Relaxed point defects in Mg3InN (Pm-3m)

Each is one defect in a periodic cell, named by the atoms that it adds and removes. Nearby atoms may have rearranged, and its site needn't be the most stable one. Unless it was free, the lattice is the bulk crystal's, which may come from another functional.

One interstitial H atom (HIn8Mg24N8), relaxed in r2SCAN with the lattice free:
41
Lattice="8.696 0 0 0 8.696 0 8.696 8.696 8.7873" pbc="T T T"
In 4.351 4.348 0.001
Mg 4.351 2.171 2.191
Mg 8.699 2.19 2.191
Mg 2.174 4.348 2.191
Mg 6.529 4.348 2.191
Mg 4.351 6.526 2.191
N 6.545 6.543 2.191
Mg 8.699 6.507 2.191
N 10.853 6.543 2.191
Mg 2.192 8.696 2.191
Mg 6.51 8.696 2.191
H 8.699 8.696 2.191
N 6.545 10.85 2.191
N 10.853 10.85 2.191
In 4.351 4.348 4.38
In 8.699 4.348 4.384
Mg 6.52 6.518 4.389
Mg 10.878 6.518 4.389
In 4.351 8.696 4.384
Mg 6.52 10.875 4.389
Mg 10.878 10.875 4.389
In 8.699 8.696 4.502
N 6.522 6.519 6.584
N 10.876 6.519 6.584
Mg 10.907 8.696 6.584
Mg 15.187 8.696 6.584
N 6.522 10.874 6.584
Mg 8.699 10.905 6.584
N 10.876 10.874 6.584
Mg 13.047 10.882 6.584
Mg 10.885 13.044 6.584
Mg 15.21 13.044 6.584
Mg 8.699 15.184 6.584
Mg 13.047 15.207 6.584
In 8.699 8.696 8.666
In 13.047 8.696 8.785
Mg 10.878 10.875 8.78
Mg 15.216 10.875 8.78
In 8.699 13.044 8.785
Mg 10.878 15.214 8.78
Mg 15.216 15.214 8.78
